Relaxed structures from a DFT study of interstitial Na at the antiphase boundary on (110) in GaAs (F-43m); after sliding sideways from the ideal structure

They can include metastable forms, forms that only their symmetry keeps from distorting, and reference structures, such as a clean host or a free molecule. Many lattices were held, and may come from another functional. Learned potentials proposed many of the starting structures, and made any amorphous part.

A periodic cell with the fault and a point defect at one site (108 As, 108 Ga and 1 Na atoms, charge +1), relaxed in r2SCAN:
217
Lattice="0 11.3437 0 -12.0318 0 0 0 0 36.1827" pbc="T T T"
Ga -10.027 3.003 0.933
Ga -6.017 2.992 0.935
Ga -2.008 3.002 0.933
As -8.018 4.41 0.928
As -4.016 4.411 0.928
As -0.002 4.416 0.93
Ga -10.024 8.67 0.934
Ga -6.017 8.668 0.94
Ga -2.01 8.67 0.934
As -8.021 10.086 0.932
As -4.013 10.086 0.932
As -0.001 10.083 0.911
Ga -8.023 0.164 2.92
Ga -4.013 0.163 2.92
Ga -0.002 0.184 2.875
Ga -8.015 5.824 2.919
Ga -4.021 5.824 2.919
Ga -0.002 5.828 2.924
As -10.021 7.234 2.943
As -2.016 7.234 2.943
As -10.025 1.584 2.951
As -6.018 1.578 2.958
As -2.012 1.584 2.952
As -6.018 7.25 2.959
As -0.003 10.025 4.813
Ga -10.028 3.022 4.947
Ga -2.011 3.022 4.947
As -8.022 4.429 4.934
As -4.018 4.429 4.933
As -0.004 4.427 4.935
Ga -9.994 8.661 4.936
Ga -6.02 8.707 4.942
Ga -2.045 8.661 4.936
As -8.025 10.113 4.931
As -4.014 10.113 4.932
Ga -6.02 3.017 4.953
As -10.014 1.501 6.919
As -6.021 1.507 6.933
As -2.03 1.501 6.919
As -10.025 7.17 6.927
As -6.021 7.206 6.919
As -2.017 7.17 6.927
Ga -0.005 11.228 6.872
Ga -8.016 0.041 7.036
Ga -4.027 0.04 7.036
Ga -8.007 5.736 7.01
Ga -4.035 5.737 7.009
Ga -0.005 5.727 7.013
Ga -7.936 4.294 8.937
Ga -4.11 4.296 8.937
Ga -0.007 4.297 8.949
Ga -0.005 9.803 8.929
Ga -8.02 9.895 8.934
Ga -4.021 9.894 8.934
Na -0.012 1.316 9.006
As -10.01 8.41 9.043
As -6.021 8.433 9.045
As -2.032 8.409 9.043
As -6.022 2.744 9.052
As -9.931 2.839 9.056
As -2.116 2.841 9.055
Ga -6.022 1.241 11.039
Ga -10.025 6.913 11.032
Ga -6.021 6.936 11.037
Ga -2.018 6.913 11.032
Ga -9.972 1.244 11.089
Ga -2.072 1.244 11.09
As -8.015 5.511 11.063
As -4.027 5.511 11.064
As -0.005 5.514 11.068
As -0.006 11.116 11.112
As -8.008 11.151 11.052
As -4.035 11.151 11.052
As -6.02 2.675 13.034
As -10.017 8.34 13.037
As -2.023 8.34 13.037
As -6.02 8.353 13.043
As -10.025 2.69 13.056
As -2.016 2.691 13.057
Ga -8.015 4.102 13.068
Ga -4.026 4.102 13.068
Ga -0.004 4.1 13.066
Ga -0.004 9.718 13.129
Ga -8.021 9.769 13.074
Ga -4.019 9.769 13.075
Ga -10.025 1.257 15.067
Ga -6.02 1.259 15.056
Ga -2.013 1.257 15.067
As -8.02 5.511 15.063
As -4.018 5.511 15.064
As -0.004 5.512 15.06
Ga -10.026 6.923 15.058
Ga -6.019 6.931 15.059
Ga -2.013 6.923 15.058
As -8.023 11.186 15.063
As -4.015 11.186 15.063
As -0.003 11.189 15.073
As -10.029 2.677 17.065
As -6.018 2.673 17.06
As -2.008 2.677 17.065
Ga -8.022 4.091 17.066
Ga -4.015 4.091 17.066
Ga -0.002 4.093 17.064
As -10.028 8.346 17.058
As -6.019 8.348 17.061
As -2.009 8.346 17.058
Ga -8.024 9.763 17.065
Ga -4.014 9.764 17.065
Ga -0.003 9.761 17.072
Ga -10.028 1.254 19.076
Ga -6.017 1.253 19.074
Ga -2.007 1.254 19.076
As -8.022 5.512 19.055
As -4.013 5.512 19.055
As -0.002 5.512 19.055
Ga -10.028 6.926 19.072
Ga -6.017 6.927 19.074
Ga -2.007 6.926 19.072
As -8.023 11.183 19.056
As -4.012 11.183 19.056
As -0.002 11.183 19.06
As -10.027 2.676 21.079
As -6.016 2.675 21.078
As -2.006 2.676 21.079
Ga -8.021 4.091 21.054
Ga -4.011 4.09 21.054
Ga -0.001 4.091 21.054
As -10.027 8.346 21.078
As -6.016 8.347 21.079
As -2.006 8.347 21.077
Ga -8.022 9.762 21.054
Ga -4.011 9.762 21.054
Ga -0.001 9.761 21.057
Ga -10.026 1.233 23.078
Ga -6.015 1.232 23.078
Ga -2.005 1.233 23.078
As -8.021 5.495 23.05
As -4.01 5.495 23.05
As 0 5.496 23.05
Ga -10.026 6.904 23.077
Ga -6.015 6.904 23.078
Ga -2.005 6.904 23.077
As -8.021 11.167 23.05
As -4.01 11.167 23.05
As 0 11.168 23.051
As -10.025 2.756 25.039
As -6.015 2.755 25.038
As -2.004 2.756 25.039
As -10.025 8.428 25.038
As -6.015 8.428 25.039
As -2.004 8.428 25.038
Ga -12.03 4.209 25.146
Ga -8.02 4.209 25.146
Ga -4.01 4.209 25.146
Ga -12.031 9.881 25.145
Ga -8.02 9.881 25.146
Ga -4.009 9.881 25.146
Ga -12.03 0.042 27.031
Ga -8.02 0.042 27.032
Ga -4.009 0.042 27.032
Ga -12.03 5.714 27.032
Ga -8.019 5.714 27.032
Ga -4.009 5.714 27.032
As -10.025 1.495 27.138
As -6.014 1.495 27.138
As -2.004 1.495 27.138
As -10.025 7.167 27.138
As -6.014 7.167 27.139
As -2.004 7.167 27.138
Ga -10.024 3.019 29.1
Ga -6.014 3.018 29.1
Ga -2.004 3.02 29.1
As -12.03 4.427 29.126
As -8.019 4.427 29.126
As -4.009 4.427 29.126
Ga -10.025 8.691 29.1
Ga -6.014 8.691 29.101
Ga -2.004 8.691 29.1
As -12.03 10.099 29.124
As -8.019 10.099 29.127
As -4.009 10.099 29.127
Ga -8.02 0.162 31.123
Ga -4.009 0.162 31.123
Ga 0.001 0.163 31.119
As -10.025 1.577 31.098
As -6.015 1.577 31.099
As -2.004 1.577 31.098
Ga -12.03 5.833 31.123
Ga -8.019 5.833 31.123
Ga -4.01 5.833 31.123
As -10.025 7.248 31.098
As -6.014 7.249 31.099
As -2.004 7.248 31.098
Ga -10.025 3 33.104
Ga -6.015 2.998 33.105
Ga -2.005 3 33.104
As -8.02 4.414 33.121
As -4.011 4.414 33.121
As 0.001 4.415 33.122
Ga -10.025 8.671 33.102
Ga -6.015 8.671 33.105
Ga -2.005 8.671 33.102
As -8.021 10.085 33.12
As -4.01 10.085 33.121
As 0.001 10.085 33.113
Ga -8.022 0.161 35.112
Ga -4.01 0.161 35.112
Ga 0 0.165 35.099
As -10.026 1.579 35.115
As -6.016 1.575 35.115
As -2.006 1.579 35.115
Ga -8.02 5.834 35.112
Ga -4.012 5.834 35.112
Ga 0 5.837 35.112
As -10.025 7.251 35.115
As -6.016 7.252 35.117
As -2.007 7.251 35.115

A periodic cell with the fault and a point defect at one site (108 As, 108 Ga and 1 Na atoms, charge +1), relaxed in r2SCAN:
217
Lattice="0 11.3437 0 -12.0318 0 0 0 0 36.1827" pbc="T T T"
Ga -10.029 2.994 0.94
Ga -6.012 2.989 0.932
Ga -2.014 2.99 0.932
As -8.016 4.401 0.921
As -4.013 4.414 0.934
As -0.009 4.401 0.921
Ga -10.029 8.688 0.889
Ga -6.018 8.672 0.937
Ga -2.007 8.673 0.937
As -8.02 10.092 0.932
As -4.013 10.088 0.936
As -0.005 10.093 0.932
As -10.028 7.179 2.845
Ga -8.023 0.165 2.927
Ga -4.011 0.159 2.93
Ga -0.001 0.166 2.926
Ga -7.991 5.804 2.915
Ga -4.012 5.843 2.919
Ga -0.034 5.805 2.915
As -10.028 1.58 2.965
As -6.015 1.578 2.959
As -2.009 1.578 2.959
As -6.016 7.257 2.958
As -2.008 7.258 2.957
Ga -10.027 8.581 4.783
Ga -2.014 3.049 4.927
Ga -6.008 3.05 4.926
As -12.03 4.435 4.942
As -8.025 4.435 4.941
As -4.011 4.461 4.933
As -8.012 10.1 4.936
As -4.011 10.107 4.942
As -0.009 10.1 4.936
Ga -10.027 3.019 4.958
Ga -6.008 8.683 4.964
Ga -2.014 8.683 4.964
As -5.932 1.581 6.941
As -2.086 1.578 6.941
As -10.027 7.129 6.93
As -6.015 7.176 6.942
As -2.007 7.176 6.942
As -10.025 1.527 6.956
Ga -8.004 5.702 7.049
Na -10.02 10.007 6.998
Ga -4.01 0.021 7.053
Ga -7.86 0.14 7.072
Ga -0.156 0.138 7.071
Ga -4.011 5.718 7.05
Ga -0.019 5.701 7.05
Ga -8.02 4.223 8.955
Ga -4.01 4.248 8.966
Ga -0.003 4.222 8.956
Ga -7.955 9.899 9.001
Ga -4.011 9.891 8.963
Ga -0.064 9.898 8.999
As -10.027 2.771 9.067
As -6.006 2.78 9.078
As -2.016 2.779 9.078
As -10.026 8.387 9.114
As -5.995 8.413 9.06
As -2.026 8.414 9.06
Ga -10.028 1.249 11.036
Ga -6.007 1.247 11.043
Ga -2.018 1.246 11.042
Ga -6.015 6.913 11.049
Ga -2.008 6.913 11.048
As -8.012 5.493 11.059
As -4.011 5.508 11.067
As -0.011 5.492 11.059
Ga -10.027 6.873 11.099
As -8.018 11.186 11.074
As -4.012 11.17 11.057
As -0.006 11.186 11.073
As -10.028 2.68 13.034
As -6.014 2.681 13.038
As -2.011 2.68 13.037
As -10.029 8.359 13.047
As -6.017 8.355 13.037
As -2.008 8.355 13.036
Ga -8.02 4.092 13.069
Ga -4.012 4.1 13.07
Ga -0.005 4.092 13.068
Ga -8.019 9.77 13.074
Ga -4.012 9.77 13.067
Ga -0.007 9.771 13.073
Ga -10.029 1.26 15.052
Ga -6.017 1.258 15.054
Ga -2.009 1.258 15.054
As -8.023 5.514 15.057
As -4.013 5.517 15.06
As -0.003 5.514 15.057
Ga -10.029 6.929 15.06
Ga -6.018 6.931 15.053
Ga -2.007 6.931 15.053
As -8.024 11.188 15.062
As -4.013 11.186 15.058
As -0.002 11.189 15.061
As -10.029 2.679 17.055
As -6.018 2.678 17.055
As -2.009 2.678 17.055
Ga -8.023 4.094 17.059
Ga -4.013 4.095 17.06
Ga -0.003 4.094 17.058
As -6.019 8.349 17.056
As -2.008 8.35 17.056
As -10.029 8.35 17.059
Ga -8.023 9.766 17.062
Ga -4.013 9.765 17.06
Ga -0.003 9.766 17.061
Ga -10.03 1.258 19.066
Ga -6.019 1.258 19.068
Ga -2.009 1.257 19.067
As -8.024 5.514 19.051
As -4.014 5.515 19.052
As -0.003 5.513 19.051
Ga -10.03 6.928 19.069
Ga -6.019 6.929 19.068
Ga -2.008 6.929 19.067
As -8.024 11.187 19.052
As -4.014 11.186 19.051
As -0.003 11.186 19.052
Ga -8.025 4.093 21.048
Ga -4.014 4.093 21.048
Ga -0.004 4.092 21.048
Ga -8.025 9.765 21.049
Ga -4.014 9.765 21.048
Ga -0.004 9.765 21.049
As -10.03 2.678 21.073
As -6.019 2.678 21.074
As -2.009 2.678 21.073
As -2.009 8.35 21.074
As -10.03 8.35 21.074
As -6.02 8.35 21.074
As -8.025 5.498 23.045
As -4.014 5.498 23.046
As -0.004 5.498 23.045
As -8.025 11.17 23.046
As -4.014 11.17 23.046
As -0.004 11.171 23.046
Ga -10.03 1.236 23.072
Ga -6.019 1.235 23.072
Ga -2.009 1.235 23.072
Ga -10.03 6.907 23.071
Ga -6.019 6.906 23.072
Ga -2.009 6.907 23.072
As -10.03 2.759 25.035
As -6.019 2.758 25.034
As -2.009 2.759 25.034
As -10.03 8.431 25.033
As -6.019 8.43 25.034
As -2.009 8.43 25.035
Ga -8.024 4.212 25.14
Ga -4.014 4.212 25.141
Ga -0.003 4.211 25.14
Ga -8.024 9.884 25.141
Ga -4.014 9.884 25.141
Ga -0.003 9.883 25.14
Ga -8.024 0.044 27.028
Ga -4.014 0.044 27.027
Ga -0.004 0.044 27.027
Ga -8.024 5.716 27.027
Ga -4.014 5.716 27.028
Ga -0.004 5.716 27.026
As -10.03 1.497 27.135
As -6.019 1.497 27.134
As -2.009 1.498 27.134
As -10.03 7.169 27.132
As -6.019 7.17 27.135
As -2.009 7.17 27.135
Ga -10.03 3.02 29.097
Ga -6.019 3.02 29.095
Ga -2.009 3.021 29.095
As -8.024 4.428 29.122
As -4.014 4.43 29.123
As -0.004 4.429 29.122
Ga -10.03 8.694 29.091
Ga -6.019 8.693 29.096
Ga -2.009 8.693 29.096
As -8.024 10.102 29.124
As -4.014 10.101 29.123
As -0.003 10.102 29.123
Ga -8.024 0.164 31.12
Ga -4.014 0.162 31.12
Ga -0.004 0.164 31.12
As -10.03 1.579 31.097
As -6.018 1.578 31.095
As -2.009 1.578 31.095
Ga -8.024 5.834 31.117
Ga -4.014 5.835 31.12
Ga -0.004 5.835 31.117
As -10.03 7.249 31.088
As -6.019 7.25 31.096
As -2.008 7.25 31.096
Ga -10.029 3.001 33.102
Ga -6.017 2.999 33.1
Ga -2.009 3 33.1
As -8.023 4.414 33.117
As -4.013 4.416 33.119
As -0.004 4.415 33.117
Ga -10.029 8.673 33.087
Ga -6.019 8.669 33.102
Ga -2.008 8.671 33.102
As -8.023 10.086 33.118
As -4.014 10.083 33.118
As -0.003 10.087 33.119
Ga -8.023 0.165 35.109
Ga -4.013 0.157 35.109
Ga -0.003 0.167 35.108
As -10.029 1.58 35.116
As -6.015 1.575 35.111
As -2.012 1.576 35.112
Ga -8.02 5.833 35.108
Ga -4.013 5.833 35.113
Ga -0.007 5.834 35.108
As -10.029 7.247 35.094
As -6.017 7.252 35.118
As -2.009 7.253 35.118

A periodic cell with the fault and a point defect at one site (108 As, 108 Ga and 1 Na atoms, charge +1), relaxed in r2SCAN:
217
Lattice="0 11.3437 0 -12.0318 0 0 0 0 36.1827" pbc="T T T"
As -12.03 4.407 0.946
As -8.019 4.407 0.947
As -4.009 4.407 0.947
As -12.03 10.079 0.945
As -8.019 10.079 0.947
As -4.009 10.079 0.947
Ga -10.025 2.993 0.958
Ga -6.014 2.992 0.958
Ga -2.003 2.993 0.958
Ga -10.025 8.664 0.958
Ga -6.014 8.664 0.959
Ga -2.003 8.664 0.958
Ga -12.03 0.156 2.936
Ga -8.02 0.155 2.939
Ga -4.008 0.155 2.939
Ga -12.03 5.827 2.939
Ga -8.019 5.827 2.939
Ga -4.009 5.826 2.939
As -10.024 1.57 2.968
As -6.014 1.569 2.969
As -2.003 1.57 2.968
As -10.024 7.241 2.968
As -6.014 7.241 2.969
As -2.003 7.241 2.968
As -12.03 4.421 4.94
As -8.019 4.421 4.94
As -4.01 4.421 4.94
As -12.03 10.091 4.934
As -8.02 10.092 4.94
As -4.009 10.092 4.94
Ga -10.025 3.013 4.96
Ga -6.014 3.011 4.962
Ga -2.004 3.013 4.96
Ga -10.024 8.684 4.96
Ga -6.014 8.684 4.962
Ga -2.004 8.684 4.96
As -10.026 1.489 6.926
As -6.015 1.487 6.928
As -2.004 1.489 6.926
As -10.025 7.161 6.928
As -6.015 7.162 6.929
As -2.004 7.161 6.928
Ga -12.031 0.036 7.021
Ga -8.021 0.036 7.029
Ga -4.008 0.036 7.029
Ga -12.03 5.709 7.03
Ga -8.02 5.709 7.029
Ga -4.009 5.709 7.029
Ga -8.018 4.203 8.915
Ga -4.012 4.203 8.915
Ga 0.001 4.206 8.918
Ga -8.021 9.877 8.917
Ga -4.009 9.877 8.917
Ga 0.001 9.873 8.904
As -6.015 2.749 9.027
As -10.026 2.753 9.024
As -2.004 2.752 9.024
As -10.025 8.421 9.029
As -6.015 8.425 9.028
As -2.005 8.42 9.029
Ga -10.022 1.233 10.98
Ga -6.016 1.234 10.989
Ga -2.01 1.233 10.98
As -8.015 5.488 11.015
As -4.017 5.489 11.015
As 0 5.491 11.021
Ga -10.019 6.892 10.983
Ga -6.016 6.905 10.986
Ga -2.013 6.892 10.983
As -8.02 11.168 11.017
As -4.012 11.167 11.017
As 0 11.171 10.997
Ga -0.001 9.699 12.93
As -10.022 2.686 12.98
As -6.017 2.672 12.998
As -2.011 2.686 12.979
Ga -8.012 4.098 13.018
Ga -4.022 4.098 13.018
Ga -0.001 4.096 13.021
As -10.009 8.331 12.989
As -2.024 8.331 12.989
As -6.017 8.352 12.988
Ga -8.017 9.769 13.012
Ga -4.017 9.768 13.012
As -0.002 11.109 14.937
Ga -9.977 1.26 14.964
Ga -6.018 1.266 15.011
Ga -2.061 1.261 14.963
As -8.011 5.527 15.016
As -4.024 5.528 15.016
As -0.002 5.528 15.017
Ga -10.021 6.934 15.013
Ga -2.014 6.934 15.013
Ga -6.018 6.958 15.007
As -8.006 11.17 15.029
As -4.03 11.17 15.029
Na -0.009 1.25 17.045
As -9.937 2.744 17.043
As -6.019 2.667 17.043
As -2.103 2.747 17.043
Ga -7.946 4.169 17.042
Ga -4.094 4.171 17.042
Ga -0.003 4.177 17.042
As -10.008 8.328 17.043
As -6.017 8.35 17.042
As -2.027 8.328 17.043
Ga -0.001 9.687 17.043
Ga -8.018 9.772 17.043
Ga -4.016 9.772 17.044
Ga -9.977 1.26 19.123
Ga -6.018 1.268 19.075
Ga -2.061 1.261 19.125
As -8.011 5.527 19.068
As -4.025 5.528 19.068
As -0.002 5.528 19.068
Ga -10.021 6.934 19.073
Ga -2.014 6.934 19.073
Ga -6.018 6.959 19.077
As -8.006 11.171 19.056
As -4.031 11.171 19.057
As -0.003 11.109 19.15
As -10.023 2.687 21.106
As -6.018 2.673 21.088
As -2.013 2.687 21.107
Ga -8.013 4.099 21.066
Ga -4.023 4.099 21.066
Ga -0.001 4.097 21.065
As -10.01 8.331 21.096
As -2.026 8.331 21.097
As -6.018 8.351 21.096
Ga -8.018 9.769 21.073
Ga -4.018 9.768 21.073
Ga -0.002 9.698 21.156
Ga -10.022 1.232 23.105
Ga -6.017 1.234 23.096
Ga -2.013 1.232 23.106
As -8.016 5.489 23.069
As -4.019 5.489 23.07
As -0.001 5.492 23.065
Ga -10.021 6.893 23.103
Ga -6.018 6.906 23.099
Ga -2.014 6.892 23.103
As -8.021 11.167 23.068
As -4.014 11.167 23.068
As -0.002 11.171 23.088
As -6.017 2.75 25.058
As -10.028 2.753 25.061
As -2.007 2.753 25.061
As -10.027 8.422 25.056
As -6.017 8.425 25.057
As -2.007 8.422 25.056
Ga -8.02 4.205 25.17
Ga -4.015 4.205 25.17
Ga -0.001 4.207 25.167
Ga -8.023 9.878 25.169
Ga -4.012 9.878 25.169
Ga -0.001 9.874 25.182
Ga -8.023 0.037 27.056
Ga -4.011 0.037 27.056
Ga -0.001 0.037 27.064
Ga -8.022 5.71 27.056
Ga -4.012 5.71 27.056
Ga -0.001 5.71 27.055
As -10.028 1.49 27.159
As -6.017 1.488 27.158
As -2.006 1.49 27.16
As -10.027 7.163 27.157
As -6.017 7.163 27.157
As -2.007 7.163 27.158
Ga -10.027 3.015 29.126
Ga -6.016 3.013 29.124
Ga -2.006 3.015 29.126
As -8.021 4.422 29.145
As -4.011 4.422 29.145
As 0 4.422 29.145
Ga -10.026 8.685 29.125
Ga -6.016 8.686 29.124
Ga -2.006 8.685 29.125
As -8.022 10.094 29.146
As -4.011 10.094 29.146
As 0 10.093 29.151
Ga -8.021 0.156 31.147
Ga -4.01 0.156 31.147
Ga 0 0.157 31.15
As -10.026 1.571 31.118
As -6.016 1.57 31.117
As -2.005 1.571 31.118
Ga -8.021 5.827 31.146
Ga -4.01 5.827 31.147
Ga 0 5.828 31.146
As -10.026 7.242 31.117
As -6.016 7.242 31.117
As -2.005 7.242 31.117
Ga -10.025 2.993 33.128
Ga -6.015 2.992 33.128
Ga -2.005 2.994 33.128
As -8.02 4.407 33.139
As -4.01 4.407 33.139
As 0.001 4.408 33.138
Ga -10.025 8.665 33.128
Ga -6.015 8.664 33.128
Ga -2.005 8.665 33.128
As -8.02 10.079 33.139
As -4.01 10.079 33.139
As 0.001 10.079 33.14
Ga -12.03 0.157 35.134
Ga -8.02 0.156 35.134
Ga -4.009 0.156 35.134
As -10.025 1.573 35.134
As -6.014 1.572 35.134
As -2.004 1.573 35.134
Ga -12.03 5.829 35.133
Ga -8.019 5.828 35.134
Ga -4.009 5.828 35.134
As -10.025 7.244 35.134
As -6.014 7.244 35.135
As -2.004 7.244 35.134

A periodic cell with the fault and a point defect at one site (108 As, 108 Ga and 1 Na atoms, charge +1), relaxed in r2SCAN:
217
Lattice="0 11.3437 0 -12.0318 0 0 0 0 36.1827" pbc="T T T"
Na -10.045 0.169 0.961
Ga -6.014 2.988 0.963
Ga -2.012 2.988 0.963
Ga -10.029 3.075 0.963
As -8.003 4.431 0.951
As -4.013 4.409 0.951
As -0.023 4.431 0.951
Ga -10.033 8.583 0.963
Ga -5.945 8.592 0.963
Ga -2.092 8.588 0.963
As -7.937 10.016 0.952
As -0.102 10.011 0.951
As -4.017 10.092 0.95
Ga -4.015 0.147 2.969
Ga -7.971 0.154 3.017
Ga -0.063 0.15 3.019
As -6.001 1.59 2.991
As -2.029 1.59 2.991
Ga -8.017 5.826 2.967
Ga -4.014 5.8 2.972
Ga -0.01 5.826 2.968
As -10.029 7.231 3.002
As -6.007 7.233 3.002
As -2.021 7.232 3.003
As -10.032 1.643 3.082
Ga -6.013 3.012 5.012
Ga -2.013 3.014 5.012
As -8.006 4.442 4.979
As -4.013 4.423 4.982
As -0.019 4.442 4.979
Ga -10.028 8.684 5.001
Ga -6.007 8.681 5.005
Ga -2.019 8.681 5.005
As -8.017 10.087 4.991
As -4.013 10.101 4.972
As -0.008 10.086 4.993
Ga -10.028 3.08 5.088
As -10.027 1.498 6.984
As -6.015 1.495 6.969
As -2.007 1.495 6.968
As -10.027 7.17 6.965
As -6.012 7.171 6.971
As -2.011 7.171 6.971
Ga -8.018 0.043 7.087
Ga -4.011 0.039 7.078
Ga -0.004 0.043 7.088
Ga -8.016 5.722 7.084
Ga -4.011 5.712 7.081
Ga -0.006 5.722 7.084
Ga -8.02 4.214 8.969
Ga -4.01 4.211 8.969
Ga 0 4.213 8.968
Ga -12.03 9.882 8.973
Ga -8.022 9.884 8.973
Ga -4.01 9.887 8.97
As -10.026 2.762 9.08
As -6.016 2.758 9.068
As -2.004 2.758 9.068
As -10.026 8.429 9.067
As -6.014 8.434 9.07
As -2.007 8.433 9.07
Ga -10.025 1.236 11.045
Ga -6.015 1.237 11.038
Ga -2.003 1.237 11.038
Ga -10.025 6.907 11.037
Ga -6.014 6.909 11.038
Ga -2.004 6.909 11.038
As -8.019 5.5 11.058
As -4.009 5.5 11.057
As 0.001 5.5 11.057
As -12.03 11.171 11.06
As -8.02 11.172 11.061
As -4.009 11.174 11.058
As -10.025 2.68 13.033
As -6.014 2.68 13.029
As -2.003 2.679 13.029
As -10.025 8.35 13.029
As -6.013 8.351 13.03
As -2.004 8.351 13.03
Ga -12.031 4.094 13.06
Ga -8.019 4.094 13.061
Ga -4.009 4.094 13.06
Ga -12.03 9.765 13.061
Ga -8.019 9.765 13.061
Ga -4.009 9.766 13.06
Ga -10.024 1.257 15.044
Ga -6.014 1.257 15.041
Ga -2.003 1.257 15.042
Ga -10.024 6.929 15.042
Ga -6.013 6.929 15.041
Ga -2.003 6.929 15.042
As -12.03 5.514 15.051
As -8.019 5.514 15.052
As -4.008 5.514 15.051
As -12.029 11.186 15.052
As -8.019 11.186 15.052
As -4.008 11.186 15.051
As -10.024 2.678 17.048
As -6.013 2.677 17.046
As -2.002 2.677 17.047
Ga -12.029 4.094 17.048
Ga -8.018 4.093 17.048
Ga -4.008 4.093 17.048
As -10.024 8.349 17.047
As -6.013 8.349 17.046
As -2.003 8.349 17.047
Ga -12.029 9.765 17.048
Ga -8.018 9.765 17.049
Ga -4.008 9.765 17.048
As -12.029 5.515 19.042
As -8.018 5.515 19.042
As -4.008 5.514 19.042
As -12.029 11.187 19.042
As -8.019 11.186 19.042
As -4.008 11.186 19.042
Ga -10.024 1.258 19.054
Ga -6.013 1.258 19.053
Ga -2.003 1.258 19.055
Ga -10.024 6.929 19.055
Ga -6.013 6.929 19.053
Ga -2.003 6.929 19.055
Ga -12.03 4.095 21.035
Ga -8.019 4.095 21.036
Ga -4.009 4.094 21.036
Ga -12.03 9.767 21.035
Ga -8.019 9.766 21.035
Ga -4.009 9.767 21.036
As -10.024 2.68 21.062
As -6.014 2.679 21.063
As -2.003 2.68 21.064
As -10.024 8.352 21.063
As -6.014 8.351 21.063
As -2.003 8.352 21.063
As -12.03 5.502 23.035
As -8.019 5.502 23.035
As -4.009 5.501 23.035
As -12.03 11.173 23.034
As -8.02 11.173 23.034
As -4.009 11.173 23.035
Ga -10.025 1.238 23.056
Ga -6.014 1.237 23.058
Ga -2.003 1.238 23.058
Ga -10.025 6.91 23.058
Ga -6.014 6.909 23.058
Ga -2.004 6.91 23.058
As -10.025 2.763 25.019
As -6.014 2.762 25.023
As -2.004 2.762 25.023
As -10.025 8.433 25.025
As -6.014 8.433 25.023
As -2.004 8.433 25.024
Ga -12.03 4.215 25.126
Ga -8.019 4.216 25.125
Ga -4.009 4.215 25.126
Ga -12.03 9.886 25.125
Ga -8.019 9.886 25.125
Ga -4.009 9.887 25.127
Ga -8.019 0.048 27.011
Ga -4.01 0.049 27.013
Ga 0 0.047 27.011
Ga -8.019 5.719 27.013
Ga -4.009 5.718 27.014
Ga 0 5.718 27.014
As -10.025 1.501 27.116
As -6.015 1.502 27.123
As -2.004 1.501 27.123
As -10.025 7.171 27.125
As -6.014 7.173 27.124
As -2.005 7.172 27.124
Ga -10.026 3.025 29.068
Ga -6.016 3.022 29.082
Ga -2.004 3.022 29.082
As -8.02 4.433 29.113
As -4.01 4.43 29.112
As 0 4.433 29.114
Ga -10.026 8.693 29.083
Ga -6.013 8.696 29.081
Ga -2.007 8.696 29.081
As -8.021 10.102 29.108
As -4.01 10.106 29.111
As 0.001 10.101 29.108
Ga -8.017 0.161 31.102
Ga -4.011 0.16 31.11
Ga -0.005 0.161 31.1
As -10.027 1.574 31.065
As -6.015 1.577 31.085
As -2.007 1.577 31.085
Ga -8.015 5.843 31.104
Ga -4.011 5.831 31.107
Ga -0.007 5.844 31.104
As -10.027 7.252 31.09
As -6.011 7.254 31.084
As -2.012 7.254 31.084
Ga -10.028 3.057 33.01
Ga -6.013 2.991 33.09
Ga -2.012 2.992 33.089
As -8.006 4.426 33.108
As -4.013 4.408 33.107
As -0.018 4.427 33.108
Ga -10.027 8.664 33.099
Ga -6.007 8.661 33.096
Ga -2.018 8.661 33.095
As -8.017 10.074 33.099
As -4.013 10.087 33.115
As -0.008 10.072 33.097
As -10.031 1.646 35.028
Ga -4.014 0.149 35.114
Ga -7.973 0.154 35.071
Ga -0.061 0.152 35.067
As -6.002 1.59 35.121
As -2.027 1.591 35.12
Ga -8.018 5.826 35.116
Ga -4.014 5.801 35.111
Ga -0.009 5.826 35.116
As -10.029 7.233 35.108
As -6.007 7.234 35.109
As -2.021 7.233 35.107
